Relaxed point defects in OsCa4Mg3Zn8C16O48 (R-3)

Each is one defect in a periodic cell, named by the atoms that it adds and removes. Nearby atoms may have rearranged, and its site needn't be the most stable one. Unless it was free, the lattice is the bulk crystal's, which may come from another functional.

Zn in place of one O atom (C16Ca4Mg3O47OsZn9, charge +3, atomic moments summing to 1 μB), loosely relaxed in r2SCAN:
80
Lattice="-4.7327 -8.1972 0 -9.4654 0 0 -4.7327 -2.7324 -10.3088" pbc="T T T"
Mg -9.427 -2.736 -10.287
Mg -7.113 -6.868 -10.153
Mg -11.817 -6.835 -10.223
C -16.559 -9.625 -9.063
O -8.388 -9.643 -9.092
O -11.239 -8.421 -9.088
O -8.816 -6.566 -9.113
O -10.757 -5.466 -9.075
C -9.465 -5.447 -9.104
O -13.683 -4.299 -9.136
O -8.818 -4.334 -9.143
O -11.144 -2.517 -9.079
O -13.155 -9.577 -9.015
C -11.883 -9.522 -9.037
O -15.961 -8.478 -9.017
O -13.537 -6.531 -9.002
C -14.266 -5.482 -8.98
O -6.467 -2.457 -9.006
O -6.072 -5.543 -8.895
Zn -9.475 -8.221 -7.981
Zn -14.326 -8.253 -7.788
Zn -11.73 -4.099 -7.818
Zn -7.148 -4.059 -7.772
O -10.702 -7.173 -6.659
O -9.853 -9.78 -6.636
O -8.034 -7.728 -6.642
C -11.956 -6.886 -6.648
C -7.193 -6.753 -6.592
O -12.349 -5.664 -6.615
O -10.093 -3.865 -6.579
O -5.416 -3.798 -6.637
O -12.822 -2.923 -6.585
C -4.635 -2.78 -6.649
C -9.451 -2.748 -6.574
O -8.16 -2.743 -6.567
O -14.825 -9.827 -6.473
O -12.803 -7.85 -6.534
O -15.403 -7.009 -6.509
O -7.639 -5.552 -6.509
Ca -11.626 -9.425 -5.276
Ca -9.614 -5.77 -5.262
Ca -7.319 -9.334 -5.222
Ca -14.206 -5.511 -5.193
Zn -9.513 -2.75 -3.958
O -11.368 -2.908 -3.855
O -8.469 -4.289 -3.846
C -7.171 -4.221 -3.751
O -6.591 -3.079 -3.785
O -10.734 -7.934 -3.679
O -8.607 -7.268 -3.736
O -11.309 -5.136 -3.688
C -11.978 -4.047 -3.689
O -8.7 -1.089 -3.705
C -14.122 -8.165 -3.615
C -9.477 -8.212 -3.625
O -5.927 -8.204 -3.603
O -13.459 -7.076 -3.56
O -6.513 -5.307 -3.639
O -3.784 -4.037 -3.569
O -4.342 -1.238 -3.623
Zn -5.008 -2.788 -2.549
Zn -7.121 -6.811 -2.423
Zn -11.796 -6.717 -2.401
O -5.863 -1.293 -1.259
O -10.05 -6.632 -1.231
O -5.387 -6.584 -1.154
C -9.457 -5.491 -1.159
O -8.183 -5.39 -1.17
C -4.722 -5.435 -1.165
O -5.414 -4.353 -1.202
Zn -9.621 -2.549 -1.247
O -7.71 -2.515 -1.153
C -7.133 -1.349 -1.167
O -12.579 -8.457 -1.097
O -7.612 -8.318 -1.098
O -12.913 -5.424 -1.141
O -10.196 -4.421 -1.077
O -2.065 -2.177 -1.108
C -1.87 -0.901 -0.895
Os -0.203 -0.058 -0.05

Zn in place of one O atom (C16Ca4Mg3O47OsZn9, charge -1, atomic moments summing to 0.8 μB), loosely relaxed in r2SCAN:
80
Lattice="-4.7327 -8.1972 0 -9.4654 0 0 -4.7327 -2.7324 -10.3088" pbc="T T T"
Mg -9.388 -2.741 -10.306
Mg -11.844 -6.889 -10.187
Mg -7.136 -6.78 -10.143
C -14.278 -5.497 -9.193
O -11.175 -2.529 -9.187
O -8.414 -9.682 -9.076
C -16.584 -9.633 -9.1
O -13.147 -9.546 -9.099
O -11.208 -8.448 -9.072
O -8.849 -4.358 -9.126
C -11.874 -9.547 -9.032
O -16.007 -8.487 -9.033
O -8.815 -6.582 -9.045
O -10.764 -5.521 -8.988
C -9.485 -5.47 -9.046
O -13.472 -6.565 -8.944
O -13.726 -4.273 -8.902
O -6.488 -2.472 -8.91
O -6.095 -5.646 -8.785
Zn -9.438 -8.246 -7.949
Zn -14.273 -8.089 -7.876
Zn -11.924 -4.121 -7.93
Zn -7.09 -4.18 -7.819
O -14.853 -9.793 -6.843
O -10.192 -3.819 -6.824
O -8.227 -2.779 -6.785
C -9.512 -2.728 -6.836
O -9.924 -9.73 -6.611
O -12.626 -7.881 -6.599
O -7.905 -7.876 -6.632
O -10.555 -7.076 -6.639
C -11.825 -6.883 -6.585
C -7.159 -6.834 -6.518
O -7.681 -5.665 -6.493
O -12.932 -2.939 -6.51
C -4.731 -2.731 -6.529
O -15.354 -7.013 -6.356
O -12.257 -5.673 -6.418
O -5.571 -3.701 -6.37
Ca -7.046 -1.432 -5.275
Ca -16.516 -9.454 -5.217
Ca -9.689 -5.471 -5.244
Ca -14.166 -5.441 -5.124
O -13.844 -9.171 -4.39
O -8.243 -3.989 -4.267
O -11.168 -3.265 -4.288
C -14.291 -8.092 -3.834
O -10.765 -8.095 -3.768
O -8.755 -7.12 -3.778
C -7.044 -4.078 -3.812
C -9.479 -8.186 -3.722
C -11.883 -4.181 -3.743
O -4.17 -1.151 -3.692
O -6.081 -8.039 -3.584
O -13.507 -7.099 -3.62
O -6.491 -5.219 -3.636
O -6.409 -2.976 -3.59
O -11.322 -5.317 -3.522
O -3.672 -4 -3.514
Zn -9.446 -2.675 -3.325
Zn -7.187 -6.766 -2.396
Zn -4.779 -2.681 -2.413
Zn -11.858 -6.879 -2.324
O -10.035 -6.709 -1.254
O -5.728 -1.22 -1.278
O -12.532 -8.511 -1.228
O -5.449 -6.537 -1.172
O -8.236 -5.358 -1.24
O -5.39 -4.314 -1.153
O -7.645 -8.271 -1.103
O -12.933 -5.454 -1.094
C -9.517 -5.527 -1.121
C -4.75 -5.443 -1.146
Zn -9.614 -2.518 -1.114
C -7.01 -1.351 -1.095
O -10.271 -4.538 -0.895
O -2.376 -2.194 -0.939
O -7.489 -2.477 -0.82
C -1.955 -0.955 -0.836
Os -0.263 -0.14 -0.038

Os in place of one O atom (C16Ca4Mg3O47Os2Zn8, charge +2), loosely relaxed in r2SCAN:
80
Lattice="-4.7327 -8.1972 0 -9.4654 0 0 -4.7327 -2.7324 -10.3088" pbc="T T T"
Mg -9.461 -2.734 -10.304
Mg -7.196 -6.985 -10.24
Mg -11.791 -6.839 -10.249
O -13.067 -9.618 -9.115
O -8.332 -9.619 -9.053
C -11.797 -9.549 -9.133
O -11.167 -8.44 -9.107
O -8.769 -6.575 -9.058
O -15.418 -5.495 -9.142
C -9.428 -5.457 -9.061
O -8.791 -4.335 -9.093
O -11.108 -2.509 -9.062
O -6.373 -2.487 -9.149
C -16.493 -9.607 -9.043
O -15.898 -8.466 -9.036
C -14.104 -5.477 -8.975
O -10.713 -5.487 -9.048
O -13.435 -6.55 -8.927
O -13.51 -4.298 -8.868
Zn -9.447 -8.158 -7.897
Zn -14.194 -8.245 -7.803
Zn -11.724 -4.122 -7.753
Zn -7.149 -4.029 -7.809
O -14.822 -9.795 -6.656
O -9.906 -9.738 -6.718
O -15.286 -6.896 -6.669
C -7.097 -6.749 -6.665
C -4.682 -2.731 -6.654
O -12.611 -7.9 -6.586
O -7.867 -7.777 -6.646
O -10.568 -7.036 -6.594
C -11.847 -6.868 -6.589
O -7.615 -5.572 -6.596
O -10.095 -3.826 -6.619
O -5.494 -3.733 -6.597
O -12.882 -2.899 -6.555
C -9.452 -2.713 -6.647
O -8.164 -2.725 -6.631
O -12.331 -5.678 -6.505
Ca -11.633 -9.56 -5.219
Ca -7.191 -9.417 -5.216
Ca -9.511 -5.57 -5.176
Ca -4.79 -5.434 -5.169
O -13.579 -9.166 -4.08
O -11.256 -3.027 -4.014
C -14.181 -8.064 -3.77
O -8.451 -4.05 -3.799
O -4.317 -1.231 -3.774
C -9.517 -8.232 -3.66
O -6 -8.058 -3.679
O -8.721 -7.218 -3.685
O -6.603 -5.275 -3.654
C -11.901 -4.107 -3.743
C -7.17 -4.126 -3.656
O -10.791 -8.051 -3.636
O -13.501 -6.996 -3.6
O -11.247 -5.206 -3.621
O -3.715 -4.076 -3.648
O -6.487 -3.04 -3.583
Zn -9.531 -2.558 -3.201
Zn -11.8 -6.764 -2.45
Zn -4.8 -2.797 -2.48
Zn -7.165 -6.853 -2.435
O -3.105 -0.381 -1.257
O -10.083 -6.548 -1.193
C -4.752 -5.546 -1.176
O -8.189 -5.365 -1.185
O -5.438 -4.476 -1.204
O -3.142 -2.638 -1.237
C -2.506 -1.505 -1.163
O -5.8 -1.37 -1.2
O -12.419 -8.4 -1.088
O -5.419 -6.699 -1.136
O -12.943 -5.557 -1.142
C -9.473 -5.413 -1.141
C -7.067 -1.367 -1.078
O -10.18 -4.321 -1.023
O -7.757 -2.44 -0.943
Os -10.099 -1.994 -0.879
Os -9.461 -0.105 -0.052

Os in place of one O atom (C16Ca4Mg3O47Os2Zn8, charge +4), loosely relaxed in r2SCAN:
80
Lattice="-4.7327 -8.1972 0 -9.4654 0 0 -4.7327 -2.7324 -10.3088" pbc="T T T"
Mg -11.82 -6.78 -10.267
Mg -14.316 -10.855 -10.207
Os -9.531 -10.87 -10.24
O -15.298 -5.366 -9.68
C -14.065 -5.402 -9.191
C -16.515 -9.527 -9.055
C -11.862 -9.47 -9.071
O -8.371 -9.55 -9.109
O -15.934 -8.392 -9.088
O -11.222 -8.375 -9.072
O -8.753 -6.529 -9.118
O -10.714 -5.452 -9.073
C -9.421 -5.421 -9.078
O -8.806 -4.281 -9.054
O -6.429 -2.422 -9.071
O -13.129 -9.555 -9.036
O -13.464 -6.481 -8.996
O -13.498 -4.235 -9.021
O -11.153 -2.433 -8.984
Zn -9.416 -8.141 -7.906
Zn -14.24 -8.233 -7.756
Zn -11.668 -4.121 -7.755
Zn -7.244 -3.97 -7.678
O -9.875 -9.831 -6.753
O -15.298 -6.81 -6.773
O -7.816 -7.837 -6.657
C -7.114 -6.756 -6.718
O -7.713 -5.619 -6.667
O -5.464 -3.849 -6.709
C -4.674 -2.829 -6.698
O -10.572 -7.215 -6.586
C -11.833 -6.937 -6.619
O -12.211 -5.713 -6.591
O -14.837 -9.732 -6.499
O -12.676 -7.898 -6.538
O -10.119 -3.768 -6.491
O -12.871 -3 -6.546
C -9.47 -2.657 -6.511
O -8.182 -2.669 -6.513
Ca -11.544 -9.518 -5.209
Ca -7.27 -9.528 -5.173
Ca -9.579 -5.689 -5.246
Ca -14.066 -5.525 -5.229
O -8.274 -4.443 -3.862
O -8.561 -7.31 -3.752
C -6.985 -4.385 -3.756
O -6.404 -3.248 -3.777
O -4.408 -1.261 -3.757
C -9.476 -8.216 -3.662
O -13.521 -7.292 -3.671
O -11.296 -5.194 -3.71
C -11.874 -4.047 -3.672
O -3.678 -3.957 -3.699
O -11.15 -2.959 -3.658
O -8.611 -1.326 -3.737
O -10.724 -7.908 -3.644
O -6.339 -5.49 -3.64
C -13.96 -8.444 -3.445
Zn -9.28 -3.083 -3.077
O -15.157 -8.606 -2.841
Zn -4.893 -2.798 -2.505
Zn -11.784 -6.698 -2.43
Zn -7.206 -6.781 -2.343
O -10.155 -4.263 -1.365
O -8.098 -8.379 -1.22
O -10.123 -6.487 -1.178
O -12.973 -5.454 -1.23
C -9.481 -5.374 -1.239
C -4.783 -5.44 -1.185
O -8.192 -5.349 -1.189
O -5.466 -4.366 -1.221
O -3.245 -2.46 -1.225
O -7.957 -2.354 -1.173
C -7.202 -1.299 -1.15
O -5.942 -1.347 -1.214
C -2.756 -1.28 -1.159
O -5.465 -6.573 -1.055
Os -10.312 -1.543 -1.147
O -12.508 -8.302 -1.042
Mg -2.422 -4.152 -0.041

Os in place of one O atom (C16Ca4Mg3O47Os2Zn8, charge -2), loosely relaxed in r2SCAN:
80
Lattice="-4.7327 -8.1972 0 -9.4654 0 0 -4.7327 -2.7324 -10.3088" pbc="T T T"
Os -18.835 -10.888 -10.292
Mg -11.883 -6.81 -10.277
Mg -7.101 -6.753 -10.183
C -14.3 -5.433 -9.279
O -13.096 -9.593 -9.132
C -11.813 -9.554 -9.113
O -15.86 -8.403 -9.054
O -11.203 -8.416 -9.118
O -13.481 -6.543 -9.091
O -10.75 -5.475 -9.077
C -9.466 -5.434 -9.05
O -8.835 -4.318 -9.079
O -11.118 -2.454 -9.116
O -6.41 -2.466 -9.095
C -16.478 -9.535 -9.01
O -8.793 -6.54 -8.986
O -8.292 -9.512 -8.857
O -13.64 -4.253 -8.795
O -6.052 -5.648 -8.634
Zn -14.164 -8.06 -7.95
Zn -9.487 -8.139 -7.939
Zn -11.901 -4.117 -7.882
Zn -7.008 -4.118 -7.9
O -14.76 -9.84 -6.794
O -10.168 -3.872 -6.769
C -9.465 -2.79 -6.789
O -9.948 -9.647 -6.678
O -10.604 -6.954 -6.653
O -8.175 -2.875 -6.737
O -12.608 -7.907 -6.604
C -11.884 -6.846 -6.589
O -7.998 -7.762 -6.53
O -12.407 -5.678 -6.452
O -12.912 -2.811 -6.513
C -4.709 -2.627 -6.538
C -7.106 -6.844 -6.426
O -15.338 -7.212 -6.303
O -7.448 -5.613 -6.316
O -5.545 -3.59 -6.33
Ca -7 -1.483 -5.253
Ca -16.469 -9.408 -5.245
Ca -9.531 -5.546 -5.208
Ca -4.877 -5.456 -5.166
O -11.195 -3.205 -4.261
O -13.71 -9.216 -4.227
O -8.364 -4.01 -3.971
O -4.237 -1.224 -3.866
C -9.476 -8.237 -3.766
C -14.207 -8.102 -3.797
O -10.757 -8.082 -3.792
C -11.897 -4.198 -3.841
O -8.707 -7.201 -3.724
O -13.466 -7.068 -3.652
C -7.11 -4.115 -3.655
O -3.698 -4.102 -3.702
O -6.009 -8.05 -3.602
O -11.272 -5.308 -3.626
O -6.564 -5.26 -3.556
O -6.438 -3.022 -3.525
Zn -9.574 -2.673 -3.144
Zn -11.808 -6.79 -2.371
Zn -4.73 -2.744 -2.416
Zn -7.154 -6.978 -2.271
O -5.731 -1.279 -1.284
O -3.017 -0.437 -1.262
O -12.37 -8.337 -1.171
O -10.026 -6.674 -1.246
O -5.385 -6.592 -1.154
C -9.486 -5.491 -1.183
O -8.19 -5.4 -1.25
O -5.444 -4.372 -1.16
C -4.752 -5.453 -1.147
O -12.934 -5.45 -1.09
O -10.231 -4.47 -1.088
O -3.245 -2.663 -1.147
C -2.375 -1.636 -1.136
C -7.009 -1.282 -1.133
O -7.664 -2.352 -0.935
Os -9.99 -1.978 -0.903
Mg -4.64 -0.041 -0.041

Os in place of one O atom (C16Ca4Mg3O47Os2Zn8, charge -4), loosely relaxed in r2SCAN:
80
Lattice="-4.7327 -8.1972 0 -9.4654 0 0 -4.7327 -2.7324 -10.3088" pbc="T T T"
Mg -11.902 -6.85 -10.273
Mg -7.071 -6.707 -10.212
Os -14.096 -2.735 -10.124
C -14.303 -5.403 -9.245
O -15.828 -10.604 -9.128
O -13.11 -9.59 -9.1
C -11.824 -9.556 -9.055
O -15.781 -8.354 -9.082
O -11.206 -8.415 -9.096
O -10.739 -5.485 -9.09
C -9.458 -5.44 -9.057
O -8.829 -4.323 -9.084
C -16.436 -9.469 -9.02
O -13.448 -6.529 -9.049
O -8.773 -6.537 -8.977
O -6.424 -2.463 -9.012
O -8.237 -9.405 -8.886
O -13.652 -4.227 -8.684
O -6.026 -5.666 -8.523
Zn -9.475 -8.128 -7.945
Zn -14.145 -8.012 -7.948
Zn -11.909 -4.053 -7.923
Zn -6.993 -4.133 -7.934
O -10.17 -3.884 -6.857
O -14.763 -9.852 -6.816
O -8.182 -2.893 -6.769
C -9.471 -2.799 -6.839
O -9.994 -9.592 -6.669
O -12.553 -7.89 -6.608
O -10.561 -6.904 -6.642
C -11.845 -6.818 -6.564
O -7.957 -7.823 -6.522
O -12.937 -2.738 -6.496
C -4.734 -2.565 -6.518
C -7.091 -6.885 -6.41
O -12.377 -5.663 -6.39
O -15.311 -7.226 -6.301
O -7.453 -5.661 -6.278
O -5.567 -3.522 -6.261
Ca -16.412 -9.442 -5.182
Ca -9.543 -5.462 -5.169
Ca -4.906 -5.433 -5.192
Ca -7.055 -1.503 -5.246
O -13.819 -9.088 -4.41
O -11.129 -3.363 -4.43
O -8.308 -3.877 -4.1
C -14.255 -7.989 -3.892
C -11.87 -4.272 -3.893
O -4.21 -1.203 -3.877
C -9.485 -8.229 -3.785
O -10.773 -8.116 -3.804
O -6.052 -7.9 -3.671
O -8.742 -7.177 -3.735
O -3.664 -4.107 -3.748
C -7.084 -4.037 -3.701
O -13.463 -7.01 -3.65
O -11.278 -5.377 -3.586
O -6.573 -5.187 -3.59
O -6.404 -2.95 -3.509
Zn -9.601 -2.548 -3.201
Zn -4.753 -2.749 -2.414
Zn -11.857 -6.839 -2.288
Zn -7.11 -7.077 -2.156
O -10.025 -6.757 -1.255
O -8.186 -5.473 -1.252
O -5.766 -1.306 -1.257
C -9.489 -5.567 -1.217
O -10.237 -4.556 -1.169
O -3.326 -2.699 -1.174
C -2.367 -1.699 -1.17
O -3.046 -0.461 -1.203
O -12.42 -8.406 -1.102
O -5.366 -6.655 -1.142
O -12.939 -5.463 -1.089
C -4.762 -5.508 -1.131
O -5.469 -4.432 -1.136
C -7.048 -1.34 -1.103
O -7.673 -2.433 -0.93
Os -10.043 -2.17 -0.913
Mg -4.643 -0.065 -0.04

Os in place of one O atom (C16Ca4Mg3O47Os2Zn8, charge +3, atomic moments summing to 1 μB), loosely relaxed in r2SCAN:
80
Lattice="-4.7327 -8.1972 0 -9.4654 0 0 -4.7327 -2.7324 -10.3088" pbc="T T T"
Mg -11.819 -6.805 -10.274
Mg -14.312 -10.867 -10.202
Os -9.46 -10.866 -10.229
O -15.281 -5.362 -9.722
C -14.053 -5.408 -9.227
C -11.861 -9.501 -9.067
O -15.902 -8.364 -9.087
O -11.222 -8.398 -9.083
O -8.754 -6.52 -9.105
O -10.721 -5.452 -9.08
C -9.429 -5.417 -9.071
O -6.459 -2.447 -9.084
O -13.139 -9.56 -9.018
C -16.513 -9.488 -9.034
O -8.36 -9.479 -9.044
O -13.467 -6.497 -9.019
O -13.47 -4.256 -9.041
O -8.823 -4.275 -9.033
O -11.162 -2.407 -8.989
Zn -9.425 -8.138 -7.906
Zn -14.223 -8.222 -7.773
Zn -11.693 -4.103 -7.767
Zn -7.223 -3.941 -7.713
O -9.907 -9.812 -6.736
O -15.286 -6.814 -6.746
C -7.104 -6.744 -6.698
O -7.686 -5.595 -6.663
O -5.45 -3.835 -6.712
C -4.679 -2.799 -6.692
O -7.817 -7.814 -6.622
O -10.564 -7.148 -6.616
C -11.832 -6.911 -6.63
O -12.247 -5.697 -6.601
O -14.826 -9.728 -6.494
O -12.65 -7.893 -6.543
O -10.136 -3.765 -6.498
O -12.873 -2.95 -6.548
C -9.474 -2.661 -6.506
O -8.186 -2.69 -6.494
Ca -11.569 -9.529 -5.184
Ca -9.559 -5.666 -5.23
Ca -14.079 -5.504 -5.214
Ca -7.241 -9.516 -5.142
O -8.551 -7.318 -3.768
O -8.293 -4.404 -3.822
O -6.393 -3.258 -3.782
O -4.425 -1.264 -3.794
C -9.476 -8.216 -3.692
O -10.721 -7.891 -3.682
O -13.528 -7.279 -3.677
O -11.313 -5.217 -3.714
C -7.003 -4.381 -3.743
C -11.867 -4.057 -3.676
O -3.673 -3.95 -3.709
O -11.127 -2.986 -3.665
O -8.639 -1.317 -3.721
O -6.374 -5.498 -3.645
C -13.986 -8.428 -3.454
O -15.204 -8.568 -2.89
Zn -9.274 -3.082 -2.914
Zn -4.891 -2.797 -2.495
Zn -11.789 -6.722 -2.413
Zn -7.187 -6.827 -2.321
O -10.164 -4.337 -1.349
O -8.13 -8.405 -1.244
O -10.121 -6.553 -1.177
O -12.964 -5.442 -1.23
C -9.487 -5.435 -1.23
O -8.196 -5.4 -1.184
C -4.779 -5.444 -1.188
O -5.471 -4.372 -1.228
O -3.328 -2.489 -1.199
O -7.881 -2.392 -1.17
Os -10.366 -1.513 -1.178
C -7.157 -1.322 -1.171
O -5.894 -1.345 -1.238
C -2.789 -1.32 -1.188
O -12.474 -8.334 -1.086
O -5.436 -6.575 -1.07
Mg -2.425 -4.131 -0.053

Os in place of one O atom (C16Ca4Mg3O47Os2Zn8, charge -1, atomic moments summing to 1 μB), loosely relaxed in r2SCAN:
80
Lattice="-4.7327 -8.1972 0 -9.4654 0 0 -4.7327 -2.7324 -10.3088" pbc="T T T"
Mg -11.873 -6.817 -10.266
Mg -7.121 -6.802 -10.175
C -14.317 -5.451 -9.277
O -13.085 -9.599 -9.132
C -11.808 -9.549 -9.119
O -11.196 -8.418 -9.118
O -13.506 -6.551 -9.101
O -10.759 -5.472 -9.078
C -9.473 -5.433 -9.059
O -8.836 -4.321 -9.096
O -11.124 -2.461 -9.11
O -6.39 -2.462 -9.104
C -16.48 -9.542 -9.019
O -15.862 -8.411 -9.039
O -8.804 -6.543 -9.006
O -8.303 -9.511 -8.922
O -13.66 -4.264 -8.829
O -6.082 -5.647 -8.681
Zn -14.172 -8.077 -7.931
Zn -9.481 -8.129 -7.934
Zn -11.901 -4.125 -7.868
Zn -7.018 -4.13 -7.871
O -14.755 -9.84 -6.783
C -9.458 -2.791 -6.777
O -9.938 -9.647 -6.69
O -10.615 -6.955 -6.653
O -10.16 -3.873 -6.747
O -8.167 -2.871 -6.733
O -12.615 -7.913 -6.612
C -11.895 -6.847 -6.604
C -4.699 -2.629 -6.562
O -8.009 -7.741 -6.54
O -12.425 -5.68 -6.49
O -12.9 -2.807 -6.546
C -7.106 -6.833 -6.44
O -5.528 -3.597 -6.357
O -15.341 -7.207 -6.32
O -7.441 -5.6 -6.329
Ca -16.485 -9.394 -5.263
Ca -9.517 -5.565 -5.213
Ca -4.878 -5.46 -5.167
Ca -6.987 -1.477 -5.25
O -13.685 -9.227 -4.182
O -11.226 -3.15 -4.2
O -8.381 -4.032 -3.934
C -14.202 -8.112 -3.775
O -10.756 -8.085 -3.758
C -11.905 -4.176 -3.824
O -4.233 -1.226 -3.835
C -9.475 -8.242 -3.735
O -8.707 -7.204 -3.696
O -3.709 -4.104 -3.688
O -6.006 -8.079 -3.581
O -13.475 -7.068 -3.643
O -11.266 -5.283 -3.646
O -6.565 -5.265 -3.551
C -7.12 -4.121 -3.64
O -6.45 -3.027 -3.521
Zn -9.581 -2.677 -3.165
Zn -11.795 -6.785 -2.402
Zn -4.723 -2.756 -2.43
Zn -7.154 -6.94 -2.308
O -5.738 -1.301 -1.251
O -12.367 -8.337 -1.158
O -10.04 -6.648 -1.229
O -5.391 -6.591 -1.161
C -9.485 -5.473 -1.175
C -4.743 -5.454 -1.155
O -8.19 -5.395 -1.237
O -5.43 -4.372 -1.163
O -3.163 -2.662 -1.191
O -2.996 -0.435 -1.23
O -12.927 -5.46 -1.105
O -10.219 -4.435 -1.084
C -2.364 -1.604 -1.12
C -7.011 -1.289 -1.122
O -7.679 -2.364 -0.953
Os -9.943 -1.968 -0.905
Os -14.121 -8.176 -0.006
Mg -4.656 -0.024 -0.021

Os in place of one O atom (C16Ca4Mg3O47Os2Zn8, charge -3, atomic moments summing to 0.9 μB), loosely relaxed in r2SCAN:
80
Lattice="-4.7327 -8.1972 0 -9.4654 0 0 -4.7327 -2.7324 -10.3088" pbc="T T T"
Mg -11.885 -6.834 -10.27
Mg -7.084 -6.713 -10.193
Os -14.124 -2.738 -10.221
C -14.295 -5.396 -9.258
O -13.103 -9.586 -9.12
C -11.82 -9.56 -9.085
O -15.822 -8.372 -9.066
O -11.198 -8.425 -9.105
O -13.452 -6.515 -9.062
O -10.738 -5.484 -9.085
C -9.457 -5.439 -9.054
O -8.826 -4.323 -9.087
O -11.104 -2.424 -9.13
C -16.455 -9.498 -9.015
O -8.776 -6.54 -8.976
O -6.429 -2.476 -9.049
O -8.261 -9.463 -8.859
O -13.636 -4.215 -8.735
O -6.025 -5.651 -8.558
Zn -14.155 -8.009 -7.954
Zn -9.475 -8.131 -7.935
Zn -11.899 -4.087 -7.89
Zn -7.001 -4.131 -7.912
O -14.759 -9.845 -6.826
O -10.159 -3.877 -6.833
O -8.174 -2.879 -6.768
C -9.463 -2.79 -6.833
O -9.983 -9.617 -6.675
O -12.576 -7.891 -6.61
O -10.577 -6.92 -6.647
C -11.859 -6.826 -6.572
O -7.982 -7.798 -6.51
O -12.933 -2.766 -6.495
C -4.728 -2.589 -6.513
C -7.102 -6.872 -6.405
O -12.387 -5.665 -6.404
O -15.328 -7.23 -6.295
O -7.448 -5.643 -6.285
O -5.56 -3.549 -6.272
Ca -16.428 -9.432 -5.214
Ca -9.543 -5.492 -5.183
Ca -4.904 -5.446 -5.178
Ca -7.032 -1.496 -5.249
O -13.805 -9.136 -4.365
O -11.153 -3.324 -4.39
O -8.325 -3.91 -4.065
C -14.249 -8.037 -3.851
C -11.879 -4.255 -3.875
O -4.211 -1.205 -3.872
C -9.481 -8.232 -3.77
O -10.767 -8.11 -3.79
O -8.737 -7.178 -3.716
C -7.095 -4.062 -3.68
O -3.674 -4.114 -3.729
O -6.045 -7.952 -3.642
O -13.466 -7.044 -3.648
O -11.27 -5.356 -3.583
O -6.581 -5.214 -3.563
O -6.413 -2.977 -3.508
Zn -9.605 -2.592 -3.193
Zn -4.736 -2.755 -2.417
Zn -11.835 -6.828 -2.319
Zn -7.15 -7.023 -2.212
O -5.743 -1.302 -1.267
O -10.026 -6.715 -1.243
C -9.49 -5.53 -1.19
O -8.191 -5.435 -1.249
O -3.288 -2.68 -1.171
C -2.367 -1.664 -1.175
O -3.034 -0.446 -1.235
O -12.397 -8.391 -1.14
O -5.38 -6.639 -1.149
O -12.936 -5.472 -1.086
C -4.756 -5.496 -1.137
O -10.235 -4.514 -1.106
O -5.455 -4.418 -1.144
C -7.022 -1.327 -1.12
O -7.657 -2.412 -0.94
Os -10.012 -2.089 -0.929
Mg -4.637 -0.058 -0.042

C in place of one O atom (C17Ca4Mg3O47OsZn8, charge +2), loosely relaxed in r2SCAN:
80
Lattice="-4.7327 -8.1972 0 -9.4654 0 0 -4.7327 -2.7324 -10.3088" pbc="T T T"
Mg -14.263 -10.898 -10.258
Mg -16.56 -6.87 -10.291
Mg -11.815 -6.832 -10.3
O -6.008 -5.475 -9.176
O -13.517 -4.357 -9.179
C -16.574 -9.575 -9.076
O -13.091 -9.597 -9.088
O -8.423 -9.593 -9.117
C -11.814 -9.523 -9.106
O -15.974 -8.444 -9.061
O -11.195 -8.407 -9.103
O -13.519 -6.574 -9.067
O -8.782 -6.563 -9.117
C -14.194 -5.491 -9.129
O -10.741 -5.48 -9.111
C -9.449 -5.457 -9.11
O -8.827 -4.32 -9.118
O -11.188 -2.48 -9.068
O -6.387 -2.452 -9.101
Zn -9.454 -8.179 -7.864
Zn -14.205 -8.207 -7.836
Zn -11.762 -4.113 -7.833
Zn -7.116 -4.096 -7.849
C -11.829 -6.841 -6.664
O -5.434 -3.811 -6.696
C -4.709 -2.746 -6.679
O -14.726 -9.753 -6.585
O -9.991 -9.778 -6.638
O -12.589 -7.876 -6.618
O -7.846 -7.875 -6.611
O -10.552 -6.981 -6.641
O -15.283 -6.947 -6.612
C -7.099 -6.825 -6.649
O -12.345 -5.661 -6.649
O -7.639 -5.657 -6.65
O -10.172 -3.779 -6.593
O -12.888 -2.851 -6.642
O -8.158 -2.823 -6.629
C -9.44 -2.721 -6.624
Ca -11.815 -9.54 -5.174
Ca -14.139 -5.468 -5.191
Ca -9.476 -5.52 -5.211
Ca -7.112 -9.55 -5.147
O -8.349 -4.069 -3.776
O -6.359 -3.073 -3.753
C -9.488 -8.203 -3.655
O -10.771 -8.077 -3.657
O -8.741 -7.155 -3.699
O -6.495 -5.3 -3.732
O -11.263 -5.233 -3.708
C -11.812 -4.069 -3.657
C -7.063 -4.146 -3.737
O -3.627 -3.962 -3.7
O -4.224 -1.178 -3.686
C -14.197 -8.228 -3.558
O -13.5 -7.151 -3.629
O -11.081 -3.005 -3.63
O -8.876 -1.182 -3.597
O -6.022 -8.178 -3.491
Zn -9.361 -2.871 -2.568
Zn -11.801 -6.774 -2.475
Zn -7.148 -6.759 -2.495
Zn -4.784 -2.762 -2.499
O -7.934 -8.465 -1.268
O -5.395 -4.369 -1.251
O -10.107 -6.562 -1.191
O -12.897 -5.459 -1.207
C -4.712 -5.454 -1.201
C -9.465 -5.444 -1.221
O -8.172 -5.428 -1.232
O -10.122 -4.323 -1.228
O -7.732 -2.52 -1.242
O -3.009 -2.515 -1.231
C -7.099 -1.411 -1.197
C -2.544 -1.35 -1.207
O -5.829 -1.34 -1.23
O -12.495 -8.457 -1.127
O -5.387 -6.578 -1.133
C -1.132 -1.044 -0.963
Os -9.475 -0.095 -0.07
